Relaxed structures from a DFT study of an adlayer of CH3C on Al-terminated RuAl(100)

They can include metastable forms and reference structures, such as a clean host or a free molecule. Learned potentials proposed many of the starting structures, and made any amorphous part.

A slab (Al48C16H24Ru36), relaxed in rev-vdW-DF2 with the first 48 atoms held:
124
Lattice="10.7907 0 0 -4.1503 9.9606 0 0 0 25" pbc="T T F"
Al 0 0 6
Al 4.15 0.83 6
Al 8.3 1.66 6
Al 1.66 2.49 6
Al 5.81 3.32 6
Al -0.83 4.15 6
Al 3.32 4.98 6
Al 7.471 5.81 6
Al 0.83 6.64 6
Al 4.98 7.471 6
Al -1.66 8.3 6
Al 2.49 9.131 6
Ru 2.075 0.415 7.496
Ru 6.225 1.245 7.496
Ru -0.415 2.075 7.496
Ru 3.735 2.905 7.496
Ru 7.886 3.735 7.496
Ru 1.245 4.565 7.496
Ru 5.395 5.395 7.496
Ru -1.245 6.225 7.496
Ru 2.905 7.056 7.496
Ru 7.055 7.886 7.496
Ru 0.415 8.716 7.496
Ru 4.565 9.546 7.496
Al 0 0 8.993
Al 4.15 0.83 8.993
Al 8.3 1.66 8.993
Al 1.66 2.49 8.993
Al 5.81 3.32 8.993
Al -0.83 4.15 8.993
Al 3.32 4.98 8.993
Al 7.471 5.81 8.993
Al 0.83 6.64 8.993
Al 4.98 7.471 8.993
Al -1.66 8.3 8.993
Al 2.49 9.131 8.993
Ru 2.075 0.415 10.489
Ru 6.225 1.245 10.489
Ru -0.415 2.075 10.489
Ru 3.735 2.905 10.489
Ru 7.886 3.735 10.489
Ru 1.245 4.565 10.489
Ru 5.395 5.395 10.489
Ru -1.245 6.225 10.489
Ru 2.905 7.056 10.489
Ru 7.055 7.886 10.489
Ru 0.415 8.716 10.489
Ru 4.565 9.546 10.489
Al 8.331 1.683 11.947
Al 0.863 6.668 11.917
Al 2.521 9.111 11.949
Al 0.057 0.016 11.985
Al 4.145 0.844 11.976
Al 1.654 2.47 12
Al 5.781 3.328 12
Al -0.855 4.086 11.955
Al 3.339 4.967 12.003
Al 7.393 5.768 11.964
Al 4.971 7.452 11.987
Al -1.669 8.387 11.962
Ru -1.257 6.262 13.299
Ru 6.277 1.181 13.362
Ru 1.185 4.579 13.367
Ru 2.865 7.072 13.445
Ru 7.044 7.803 13.424
Ru 7.865 3.733 13.485
Ru 0.421 8.689 13.538
Ru 4.669 9.601 13.496
Ru 2.164 0.482 13.585
Ru -0.445 2.036 13.602
Ru 5.326 5.318 13.644
Ru 3.725 2.921 13.77
Al 4.459 0.749 14.909
Al 8.094 1.753 14.948
Al 1.399 2.789 14.938
Al -0.863 4.355 14.886
Al 0.701 6.638 14.874
Al 4.961 7.492 14.877
Al -1.613 8.242 14.901
Al 2.589 9.13 14.882
Al -3.855 9.675 14.929
Al 6.028 3.147 15.006
Al 7.578 5.93 14.96
Al 2.941 5.314 15.061
C 2.714 1.532 15.434
C 4.517 4.274 15.404
C 9.728 0.975 15.466
C 6.257 1.315 15.815
C 8.175 4.272 15.818
C 1.087 4.895 15.803
C 3.291 7.551 15.883
C -3.294 7.947 15.874
C 3.033 1.116 16.889
H 3.769 0.286 17.029
C 10.071 0.864 16.975
C 4.524 4.207 16.96
H 0.28 0.449 17.22
C 6.384 0.714 17.247
C 0.853 4.319 17.234
C 7.964 3.774 17.254
C 2.779 7.231 17.289
H 5.825 7.623 17.341
C 6.929 7.562 17.257
H 2.121 0.725 17.375
H 1.251 3.297 17.407
H 5.033 3.32 17.382
H 3.513 4.195 17.408
H 5.042 5.093 17.365
H 1.677 7.296 17.403
H 1.657 9.745 17.413
H 9.357 0.205 17.498
H -0.754 1.849 17.471
H 3.398 1.953 17.502
H 8.32 2.75 17.458
H -0.208 4.283 17.532
H 7.415 0.481 17.557
H 6.922 3.799 17.609
H 7.211 6.548 17.597
H 3.073 6.248 17.695
H 8.522 4.434 17.945
H 5.995 1.44 17.984
H 1.361 4.959 17.974
H 3.199 7.977 17.989
H 7.326 8.258 18.018

A slab (Al48C16H24Ru36), relaxed in rev-vdW-DF2 with the first 48 atoms held:
124
Lattice="10.7907 0 0 -4.1503 9.9606 0 0 0 25" pbc="T T F"
Al 0 0 6
Al 4.15 0.83 6
Al 8.3 1.66 6
Al 1.66 2.49 6
Al 5.81 3.32 6
Al -0.83 4.15 6
Al 3.32 4.98 6
Al 7.471 5.81 6
Al 0.83 6.64 6
Al 4.98 7.471 6
Al -1.66 8.3 6
Al 2.49 9.131 6
Ru 2.075 0.415 7.496
Ru 6.225 1.245 7.496
Ru -0.415 2.075 7.496
Ru 3.735 2.905 7.496
Ru 7.886 3.735 7.496
Ru 1.245 4.565 7.496
Ru 5.395 5.395 7.496
Ru -1.245 6.225 7.496
Ru 2.905 7.056 7.496
Ru 7.055 7.886 7.496
Ru 0.415 8.716 7.496
Ru 4.565 9.546 7.496
Al 0 0 8.993
Al 4.15 0.83 8.993
Al 8.3 1.66 8.993
Al 1.66 2.49 8.993
Al 5.81 3.32 8.993
Al -0.83 4.15 8.993
Al 3.32 4.98 8.993
Al 7.471 5.81 8.993
Al 0.83 6.64 8.993
Al 4.98 7.471 8.993
Al -1.66 8.3 8.993
Al 2.49 9.131 8.993
Ru 2.075 0.415 10.489
Ru 6.225 1.245 10.489
Ru -0.415 2.075 10.489
Ru 3.735 2.905 10.489
Ru 7.886 3.735 10.489
Ru 1.245 4.565 10.489
Ru 5.395 5.395 10.489
Ru -1.245 6.225 10.489
Ru 2.905 7.056 10.489
Ru 7.055 7.886 10.489
Ru 0.415 8.716 10.489
Ru 4.565 9.546 10.489
Al 8.331 1.683 11.947
Al 0.863 6.667 11.917
Al 2.521 9.111 11.949
Al 0.057 0.015 11.985
Al 4.145 0.844 11.975
Al 1.654 2.47 12
Al 5.781 3.329 12
Al -0.855 4.086 11.955
Al 3.338 4.968 12.003
Al 7.393 5.767 11.964
Al 4.971 7.452 11.987
Al -1.669 8.387 11.962
Ru -1.257 6.262 13.299
Ru 6.276 1.181 13.361
Ru 1.185 4.578 13.367
Ru 2.865 7.072 13.446
Ru 7.044 7.803 13.424
Ru 7.865 3.732 13.486
Ru 0.421 8.689 13.539
Ru 4.669 9.601 13.496
Ru 2.163 0.481 13.584
Ru -0.446 2.036 13.603
Ru 5.325 5.318 13.644
Ru 3.725 2.92 13.77
Al 4.458 0.749 14.909
Al 8.093 1.752 14.948
Al 1.4 2.788 14.937
Al -0.863 4.354 14.886
Al 0.701 6.638 14.874
Al 4.961 7.492 14.878
Al -1.612 8.242 14.9
Al 2.59 9.131 14.883
Al -3.854 9.675 14.929
Al 6.028 3.146 15.006
Al 7.578 5.93 14.96
Al 2.941 5.313 15.06
C 2.713 1.53 15.435
C 4.517 4.273 15.404
C 9.728 0.975 15.465
C 6.258 1.313 15.815
C 8.175 4.272 15.818
C 1.088 4.894 15.803
C 3.291 7.552 15.884
C -3.293 7.947 15.874
C 3.029 1.111 16.89
H 3.762 0.28 17.029
C 10.067 0.862 16.975
C 4.522 4.205 16.96
H 0.275 0.446 17.223
C 0.852 4.316 17.233
C 6.378 0.717 17.251
C 7.963 3.774 17.254
C 2.78 7.23 17.289
H 5.827 7.61 17.339
C 6.932 7.56 17.257
H 2.116 0.723 17.375
H 1.252 3.296 17.407
H 5.031 3.318 17.381
H 3.511 4.193 17.407
H 5.041 5.091 17.366
H 1.678 7.293 17.403
H 1.658 9.745 17.415
H 9.351 0.202 17.496
H -0.759 1.846 17.472
H 3.397 1.947 17.503
H 8.318 2.75 17.459
H -0.209 4.279 17.529
H 7.409 0.496 17.568
H 6.92 3.8 17.608
H 7.224 6.55 17.599
H 3.074 6.247 17.694
H 8.52 4.434 17.945
H 5.977 1.442 17.982
H 1.357 4.957 17.975
H 3.2 7.975 17.991
H 7.32 8.262 18.017

A slab (Al48C16H24Ru36), relaxed in rev-vdW-DF2 with the first 48 atoms held:
124
Lattice="10.7907 0 0 -4.1503 9.9606 0 0 0 25" pbc="T T F"
Al 0 0 6
Al 4.15 0.83 6
Al 8.3 1.66 6
Al 1.66 2.49 6
Al 5.81 3.32 6
Al -0.83 4.15 6
Al 3.32 4.98 6
Al 7.471 5.81 6
Al 0.83 6.64 6
Al 4.98 7.471 6
Al -1.66 8.3 6
Al 2.49 9.131 6
Ru 2.075 0.415 7.496
Ru 6.225 1.245 7.496
Ru -0.415 2.075 7.496
Ru 3.735 2.905 7.496
Ru 7.886 3.735 7.496
Ru 1.245 4.565 7.496
Ru 5.395 5.395 7.496
Ru -1.245 6.225 7.496
Ru 2.905 7.056 7.496
Ru 7.055 7.886 7.496
Ru 0.415 8.716 7.496
Ru 4.565 9.546 7.496
Al 0 0 8.993
Al 4.15 0.83 8.993
Al 8.3 1.66 8.993
Al 1.66 2.49 8.993
Al 5.81 3.32 8.993
Al -0.83 4.15 8.993
Al 3.32 4.98 8.993
Al 7.471 5.81 8.993
Al 0.83 6.64 8.993
Al 4.98 7.471 8.993
Al -1.66 8.3 8.993
Al 2.49 9.131 8.993
Ru 2.075 0.415 10.489
Ru 6.225 1.245 10.489
Ru -0.415 2.075 10.489
Ru 3.735 2.905 10.489
Ru 7.886 3.735 10.489
Ru 1.245 4.565 10.489
Ru 5.395 5.395 10.489
Ru -1.245 6.225 10.489
Ru 2.905 7.056 10.489
Ru 7.055 7.886 10.489
Ru 0.415 8.716 10.489
Ru 4.565 9.546 10.489
Al 8.274 1.681 11.946
Al -0.853 4.136 11.934
Al 0.855 6.624 11.94
Al 2.488 9.138 11.928
Al 0.069 0.008 11.987
Al 4.14 0.849 11.993
Al 1.68 2.476 11.99
Al 5.796 3.327 11.997
Al 3.32 4.959 11.993
Al 7.396 5.783 11.988
Al 5.009 7.392 11.984
Al -1.663 8.375 11.959
Ru 6.207 1.26 13.441
Ru -0.499 2.097 13.433
Ru 1.198 4.527 13.396
Ru -1.283 6.252 13.356
Ru 0.496 8.66 13.41
Ru 4.598 9.508 13.357
Ru 7.909 3.732 13.504
Ru 2.91 7.085 13.532
Ru 7.11 7.883 13.514
Ru 2.149 0.514 13.606
Ru 5.313 5.285 13.583
Ru 3.7 2.89 13.889
Al 2.977 5.125 14.922
Al 0.704 6.647 14.896
Al 4.969 7.462 14.902
Al -1.591 8.297 14.851
Al 2.633 9.174 14.87
Al 6.631 9.861 14.899
Al 4.447 0.494 15.034
Al 8.428 1.472 14.989
Al -0.902 4.405 15.016
Al 7.373 5.917 15.007
Al 1.19 2.632 15.072
Al 6.232 3.1 15.098
C 2.846 1.589 15.366
C 4.713 4.229 15.414
C 6.649 1.014 15.827
C -0.418 1.549 15.85
C 8.062 4.241 15.818
C 0.957 4.831 15.838
C 0.1 8.585 15.822
C 6.643 7.606 15.891
C 4.38 4.774 16.821
C 2.752 1.453 16.914
H 3.528 5.507 16.914
H 2.972 0.418 17.237
H 5.227 5.381 17.186
C 0.654 8.147 17.193
C 7.201 8.098 17.232
C 6.093 1.24 17.262
H 1.754 1.666 17.331
C 10.039 1.787 17.334
C 7.797 4.082 17.334
H -2.483 8.069 17.317
H 1.755 8.238 17.311
H 3.459 2.12 17.43
C 1.122 4.634 17.377
H 5.221 0.616 17.515
H 5.793 2.276 17.506
H 0.403 7.108 17.471
H 6.894 9.12 17.522
H -0.842 2.842 17.619
H 4.156 3.991 17.564
H 6.784 4.389 17.646
H 9.111 1.284 17.666
H 7.936 3.065 17.722
H 1.542 3.666 17.693
H 1.769 5.403 17.833
H 0.148 4.723 17.888
H 8.489 4.73 17.903
H 6.874 0.974 17.995
H 0.043 1.361 17.978
H 6.823 7.433 18.031
H 0.212 8.773 17.993

A slab (Al48C18H27Ru36), relaxed in rev-vdW-DF2 with the first 48 atoms held:
129
Lattice="10.7907 0 0 -4.1503 9.9606 0 0 0 25" pbc="T T F"
Al 0 0 6
Al 4.15 0.83 6
Al 8.3 1.66 6
Al 1.66 2.49 6
Al 5.81 3.32 6
Al -0.83 4.15 6
Al 3.32 4.98 6
Al 7.471 5.81 6
Al 0.83 6.64 6
Al 4.98 7.471 6
Al -1.66 8.3 6
Al 2.49 9.131 6
Ru 2.075 0.415 7.496
Ru 6.225 1.245 7.496
Ru -0.415 2.075 7.496
Ru 3.735 2.905 7.496
Ru 7.886 3.735 7.496
Ru 1.245 4.565 7.496
Ru 5.395 5.395 7.496
Ru -1.245 6.225 7.496
Ru 2.905 7.056 7.496
Ru 7.055 7.886 7.496
Ru 0.415 8.716 7.496
Ru 4.565 9.546 7.496
Al 0 0 8.993
Al 4.15 0.83 8.993
Al 8.3 1.66 8.993
Al 1.66 2.49 8.993
Al 5.81 3.32 8.993
Al -0.83 4.15 8.993
Al 3.32 4.98 8.993
Al 7.471 5.81 8.993
Al 0.83 6.64 8.993
Al 4.98 7.471 8.993
Al -1.66 8.3 8.993
Al 2.49 9.131 8.993
Ru 2.075 0.415 10.489
Ru 6.225 1.245 10.489
Ru -0.415 2.075 10.489
Ru 3.735 2.905 10.489
Ru 7.886 3.735 10.489
Ru 1.245 4.565 10.489
Ru 5.395 5.395 10.489
Ru -1.245 6.225 10.489
Ru 2.905 7.056 10.489
Ru 7.055 7.886 10.489
Ru 0.415 8.716 10.489
Ru 4.565 9.546 10.489
Al -0.865 4.111 11.929
Al 0.894 6.645 11.92
Al -1.642 8.384 11.918
Al -0.013 0.05 11.989
Al 4.139 0.855 11.981
Al 8.284 1.632 11.986
Al 1.665 2.482 11.993
Al 5.803 3.308 12.002
Al 3.343 4.99 12.007
Al 7.418 5.762 11.973
Al 4.984 7.419 11.974
Al 2.501 9.128 11.954
Ru -1.244 6.26 13.311
Ru 7.137 7.934 13.341
Ru 1.195 4.566 13.353
Ru 0.438 8.645 13.382
Ru 6.183 1.223 13.466
Ru -0.502 2.111 13.504
Ru 7.909 3.707 13.518
Ru 4.549 9.442 13.512
Ru 2.116 0.515 13.556
Ru 5.372 5.295 13.603
Ru 2.944 7.106 13.617
Ru 3.717 2.92 13.816
Al 2.944 5.096 14.919
Al 0.699 6.635 14.868
Al 5.391 7.342 14.894
Al -1.64 8.281 14.864
Al -4.093 9.86 14.928
Al 4.251 0.592 14.959
Al -0.899 4.459 15.028
Al 7.651 5.984 14.989
Al 2.24 9.28 15.036
Al 8.379 1.462 15.062
Al 1.163 2.75 15.095
Al 6.229 3.109 15.149
C 2.719 1.704 15.392
C 4.699 4.26 15.36
C 3.778 8.242 15.396
C 0.224 8.673 15.749
C 8.077 4.251 15.804
C 7.227 7.811 15.805
C 6.563 1.255 15.89
C -0.526 1.511 15.85
C 0.97 4.816 15.869
C 4.379 4.746 16.796
C 2.935 1.413 16.904
H 3.543 5.482 16.931
C 4.001 8.205 16.941
H 3.835 0.84 17.197
H 5.247 5.301 17.195
C 0.221 8.053 17.181
H 2.091 0.814 17.28
C -0.465 1.974 17.315
C 7.706 3.904 17.255
H -0.408 7.146 17.282
H 4.807 7.539 17.308
C 7.346 8.231 17.306
H 4.266 9.213 17.304
C 6.236 1.052 17.399
C 1.155 4.79 17.421
H 2.977 2.34 17.501
H -0.747 3.024 17.472
H 4.147 3.924 17.493
H 6.622 3.909 17.485
H 3.095 7.895 17.491
H 5.737 0.102 17.646
H 8.057 2.923 17.598
H 1.212 7.771 17.578
H -2.452 8.626 17.579
H 6.616 8.995 17.625
H 0.529 1.852 17.781
H 5.615 1.851 17.842
H 1.621 3.873 17.817
H 1.767 5.629 17.793
H 9.639 1.37 17.94
H 8.147 4.66 17.934
H 0.18 4.883 17.929
H -0.197 8.78 17.904
H 7.174 1.05 17.978
H 7.186 7.349 17.952

A slab (Al48C18H27Ru36), relaxed in rev-vdW-DF2 with the first 48 atoms held:
129
Lattice="10.7907 0 0 -4.1503 9.9606 0 0 0 25" pbc="T T F"
Al 0 0 6
Al 4.15 0.83 6
Al 8.3 1.66 6
Al 1.66 2.49 6
Al 5.81 3.32 6
Al -0.83 4.15 6
Al 3.32 4.98 6
Al 7.471 5.81 6
Al 0.83 6.64 6
Al 4.98 7.471 6
Al -1.66 8.3 6
Al 2.49 9.131 6
Ru 2.075 0.415 7.496
Ru 6.225 1.245 7.496
Ru -0.415 2.075 7.496
Ru 3.735 2.905 7.496
Ru 7.886 3.735 7.496
Ru 1.245 4.565 7.496
Ru 5.395 5.395 7.496
Ru -1.245 6.225 7.496
Ru 2.905 7.056 7.496
Ru 7.055 7.886 7.496
Ru 0.415 8.716 7.496
Ru 4.565 9.546 7.496
Al 0 0 8.993
Al 4.15 0.83 8.993
Al 8.3 1.66 8.993
Al 1.66 2.49 8.993
Al 5.81 3.32 8.993
Al -0.83 4.15 8.993
Al 3.32 4.98 8.993
Al 7.471 5.81 8.993
Al 0.83 6.64 8.993
Al 4.98 7.471 8.993
Al -1.66 8.3 8.993
Al 2.49 9.131 8.993
Ru 2.075 0.415 10.489
Ru 6.225 1.245 10.489
Ru -0.415 2.075 10.489
Ru 3.735 2.905 10.489
Ru 7.886 3.735 10.489
Ru 1.245 4.565 10.489
Ru 5.395 5.395 10.489
Ru -1.245 6.225 10.489
Ru 2.905 7.056 10.489
Ru 7.055 7.886 10.489
Ru 0.415 8.716 10.489
Ru 4.565 9.546 10.489
Al 0.068 0.051 11.945
Al 8.32 1.735 11.906
Al -0.882 4.142 11.93
Al 2.487 9.069 11.922
Al 4.134 0.778 11.964
Al 1.656 2.461 11.963
Al 5.77 3.375 11.986
Al 3.358 4.971 12.029
Al 7.412 5.817 11.989
Al 0.849 6.635 11.953
Al 4.977 7.403 11.998
Al -1.607 8.346 11.969
Ru 6.307 1.252 13.288
Ru 4.589 9.556 13.31
Ru -0.465 2.113 13.399
Ru 1.219 4.57 13.367
Ru -1.292 6.19 13.392
Ru 7.124 7.995 13.387
Ru 3.703 2.786 13.546
Ru 0.53 8.63 13.507
Ru 2.123 0.457 13.64
Ru 7.791 3.824 13.622
Ru 5.357 5.419 13.817
Ru 2.904 7.032 13.827
Al 8.327 1.654 14.843
Al 2.72 9.396 14.817
Al 4.465 0.649 14.886
Al 5.71 2.996 14.906
Al -0.871 4.142 14.868
Al 3.029 4.591 14.947
Al 5.132 7.742 14.917
Al -1.566 8.319 14.879
Al 6.53 9.944 14.926
Al 0.564 6.343 15.015
Al 1.188 2.503 15.078
Al 7.587 6.303 15.098
C 2.895 1.68 15.416
C 6.724 4.604 15.374
C 1.513 7.994 15.373
C 4.028 6.14 15.455
C 6.225 1.22 15.762
C 10.058 1.597 15.839
C 0.953 4.365 15.773
C -1.264 6.605 15.796
C 6.821 8.063 15.83
C 6.522 4.355 16.889
C 4.109 6.58 16.923
C 1.271 8.258 16.888
C 3.084 1.616 16.968
H 0.804 9.249 17.028
H 4.539 7.591 17.124
C 6.848 1.089 17.186
H 5.635 3.743 17.184
C 1.403 4.726 17.221
C -1.535 6.013 17.191
C -3.469 8.585 17.196
H 7.495 0.201 17.337
H 4.13 1.783 17.287
C -0.613 2.048 17.302
H 7.399 3.84 17.307
H -1.374 4.921 17.274
H 2.792 0.623 17.354
H 3.108 6.595 17.365
H 0.588 7.549 17.379
H -2.382 8.452 17.367
H -3.679 9.651 17.396
H 7.469 1.945 17.492
H 2.477 2.347 17.53
H -1.057 3.035 17.532
H 2.46 4.488 17.452
H 6.422 5.293 17.459
H 1.276 5.781 17.511
H 4.708 5.885 17.526
H 2.191 8.286 17.491
H -2.552 6.195 17.583
H 0.414 2.072 17.706
H 6.046 1.008 17.942
H 9.632 1.321 17.931
H 0.806 4.149 17.944
H -0.859 6.464 17.944
H 6.814 8.023 18.004

A slab (Al48C18H27Ru36), relaxed in rev-vdW-DF2 with the first 48 atoms held:
129
Lattice="10.7907 0 0 -4.1503 9.9606 0 0 0 25" pbc="T T F"
Al 0 0 6
Al 4.15 0.83 6
Al 8.3 1.66 6
Al 1.66 2.49 6
Al 5.81 3.32 6
Al -0.83 4.15 6
Al 3.32 4.98 6
Al 7.471 5.81 6
Al 0.83 6.64 6
Al 4.98 7.471 6
Al -1.66 8.3 6
Al 2.49 9.131 6
Ru 2.075 0.415 7.496
Ru 6.225 1.245 7.496
Ru -0.415 2.075 7.496
Ru 3.735 2.905 7.496
Ru 7.886 3.735 7.496
Ru 1.245 4.565 7.496
Ru 5.395 5.395 7.496
Ru -1.245 6.225 7.496
Ru 2.905 7.056 7.496
Ru 7.055 7.886 7.496
Ru 0.415 8.716 7.496
Ru 4.565 9.546 7.496
Al 0 0 8.993
Al 4.15 0.83 8.993
Al 8.3 1.66 8.993
Al 1.66 2.49 8.993
Al 5.81 3.32 8.993
Al -0.83 4.15 8.993
Al 3.32 4.98 8.993
Al 7.471 5.81 8.993
Al 0.83 6.64 8.993
Al 4.98 7.471 8.993
Al -1.66 8.3 8.993
Al 2.49 9.131 8.993
Ru 2.075 0.415 10.489
Ru 6.225 1.245 10.489
Ru -0.415 2.075 10.489
Ru 3.735 2.905 10.489
Ru 7.886 3.735 10.489
Ru 1.245 4.565 10.489
Ru 5.395 5.395 10.489
Ru -1.245 6.225 10.489
Ru 2.905 7.056 10.489
Ru 7.055 7.886 10.489
Ru 0.415 8.716 10.489
Ru 4.565 9.546 10.489
Al 0.833 6.566 11.911
Al -1.735 8.277 11.918
Al 2.521 9.181 11.93
Al 10.748 0.003 12.005
Al 4.174 0.893 11.971
Al 8.329 1.679 11.991
Al 1.705 2.513 11.971
Al 5.825 3.334 12.002
Al -0.832 4.138 11.964
Al 3.32 4.95 12.003
Al 7.44 5.808 11.98
Al 4.989 7.473 11.989
Ru 2.864 7.095 13.328
Ru 0.387 8.67 13.306
Ru 2.088 0.37 13.36
Ru -1.201 6.266 13.377
Ru 6.261 1.221 13.497
Ru -0.331 2.136 13.537
Ru 7.887 3.778 13.477
Ru 6.983 7.824 13.536
Ru 4.506 9.595 13.535
Ru 3.844 2.989 13.61
Ru 1.192 4.527 13.602
Ru 5.368 5.425 13.827
Al 1.941 2.212 14.836
Al 4.068 0.568 14.909
Al 3.057 5.28 14.922
Al 7.732 5.774 14.944
Al 0.768 6.714 14.887
Al -1.659 8.257 14.893
Al 8.487 1.67 15.035
Al 2.172 9.066 15.032
Al -3.956 9.875 15.022
Al 6.141 2.974 15.14
Al -1.038 4.308 15.073
Al 4.524 7.759 15.073
C 4.546 4.027 15.372
C 6.175 6.842 15.375
C 0.555 3.296 15.45
C 2.104 0.037 15.816
C 5.757 0.834 15.841
C -1.233 6.277 15.76
C 5.03 9.821 15.776
C 8.001 3.401 15.881
C 2.569 7.193 15.885
C 3.993 4.191 16.811
H 2.998 4.692 16.946
C 6.453 6.872 16.906
C 0.358 3.353 16.993
C -0.854 6.846 17.171
H -0.227 7.762 17.155
H 6.792 7.886 17.184
C 2.296 0.5 17.288
C 5.947 1.299 17.293
H 3.822 3.198 17.26
H 7.233 6.192 17.286
C 4.621 9.695 17.253
H 2.399 1.59 17.441
H -0.018 2.379 17.356
C 7.887 3.849 17.364
H -0.351 4.111 17.375
C 2.572 7.094 17.447
H 3.547 9.521 17.413
H 1.304 3.55 17.527
H 4.676 4.756 17.466
H 5.557 6.648 17.513
H 6.989 1.444 17.604
H 5.434 2.243 17.554
H 8.47 4.751 17.614
H 3.197 0.051 17.744
H 6.858 4.042 17.716
H 9.028 0.652 17.819
H -0.288 6.118 17.779
H 2.021 6.212 17.818
H -1.747 7.122 17.759
H 5.147 8.879 17.778
H 1.436 0.194 17.911
H 3.576 7.042 17.899
H 2.075 7.969 17.901
H 5.517 0.541 17.975
H 8.282 3.051 18.015

A slab (Al48C18H27Ru36), relaxed in rev-vdW-DF2 with the first 48 atoms held:
129
Lattice="10.7907 0 0 -4.1503 9.9606 0 0 0 25" pbc="T T F"
Al 0 0 6
Al 4.15 0.83 6
Al 8.3 1.66 6
Al 1.66 2.49 6
Al 5.81 3.32 6
Al -0.83 4.15 6
Al 3.32 4.98 6
Al 7.471 5.81 6
Al 0.83 6.64 6
Al 4.98 7.471 6
Al -1.66 8.3 6
Al 2.49 9.131 6
Ru 2.075 0.415 7.496
Ru 6.225 1.245 7.496
Ru -0.415 2.075 7.496
Ru 3.735 2.905 7.496
Ru 7.886 3.735 7.496
Ru 1.245 4.565 7.496
Ru 5.395 5.395 7.496
Ru -1.245 6.225 7.496
Ru 2.905 7.056 7.496
Ru 7.055 7.886 7.496
Ru 0.415 8.716 7.496
Ru 4.565 9.546 7.496
Al 0 0 8.993
Al 4.15 0.83 8.993
Al 8.3 1.66 8.993
Al 1.66 2.49 8.993
Al 5.81 3.32 8.993
Al -0.83 4.15 8.993
Al 3.32 4.98 8.993
Al 7.471 5.81 8.993
Al 0.83 6.64 8.993
Al 4.98 7.471 8.993
Al -1.66 8.3 8.993
Al 2.49 9.131 8.993
Ru 2.075 0.415 10.489
Ru 6.225 1.245 10.489
Ru -0.415 2.075 10.489
Ru 3.735 2.905 10.489
Ru 7.886 3.735 10.489
Ru 1.245 4.565 10.489
Ru 5.395 5.395 10.489
Ru -1.245 6.225 10.489
Ru 2.905 7.056 10.489
Ru 7.055 7.886 10.489
Ru 0.415 8.716 10.489
Ru 4.565 9.546 10.489
Al 8.236 1.597 11.905
Al 1.714 2.557 11.945
Al -0.784 4.238 11.936
Al 6.64 9.894 11.908
Al 4.159 0.85 11.992
Al 5.787 3.303 12.004
Al 3.343 4.988 11.984
Al 7.491 5.821 11.995
Al 0.818 6.673 11.996
Al 5.004 7.43 11.958
Al -1.664 8.276 12.014
Al 2.457 9.134 11.966
Ru 2.011 0.479 13.328
Ru -0.446 2.07 13.286
Ru 7.982 3.658 13.298
Ru 2.944 7.109 13.412
Ru 4.616 9.535 13.378
Ru 1.254 4.598 13.476
Ru 6.198 1.159 13.55
Ru 3.765 3.008 13.604
Ru -1.199 6.28 13.634
Ru 6.995 7.807 13.558
Ru 5.469 5.356 13.769
Ru 0.38 8.747 13.775
Al 10.712 0.122 14.864
Al 3.734 0.985 14.885
Al 8.374 1.606 14.886
Al 1.423 2.42 14.916
Al 6.217 3.132 14.939
Al -0.827 3.969 14.937
Al 7.737 5.427 14.944
Al -2.013 8.608 14.947
Al 3.109 5.141 14.986
Al 1.048 6.532 15.004
Al 4.747 7.656 15.026
Al 2.707 9.046 15.038
C 4.555 3.977 15.42
C 6.37 6.771 15.384
C -0.612 7.388 15.434
C 5.4 0.3 15.451
C 1.677 0.419 15.837
C 0.916 4.078 15.844
C 4.532 9.72 15.76
C 8.011 3.515 15.851
C 2.808 6.96 15.852
C 6.881 6.579 16.837
C 5.624 0.388 16.986
C 4.664 3.897 16.971
H 7.829 6.001 16.993
C -0.631 7.433 16.989
C 5.177 9.81 17.185
H 6.68 0.283 17.293
C 2.003 0.793 17.314
H 9.948 0.751 17.34
C 1.207 4.481 17.293
C 3.201 7.219 17.339
H 7.114 7.559 17.287
H 5.292 1.356 17.4
H 3.956 3.14 17.351
C 8.348 3.318 17.365
H 5.661 3.617 17.364
H -0.957 6.458 17.389
H 0.365 7.626 17.425
H -1.307 8.19 17.432
H 4.406 4.845 17.473
H 6.145 6.069 17.478
H 4.287 7.261 17.541
H 5.812 8.956 17.475
H 0.905 9.574 17.524
H 3.074 0.758 17.581
H 1.641 1.794 17.608
H 9.406 3.062 17.556
H 2.259 4.378 17.604
H 0.907 5.503 17.573
H 7.751 2.508 17.816
H 2.792 8.154 17.754
H 1.505 0.077 17.991
H 0.634 3.814 17.964
H 8.141 4.227 17.96
H 2.815 6.407 17.974
H 4.382 9.863 17.951
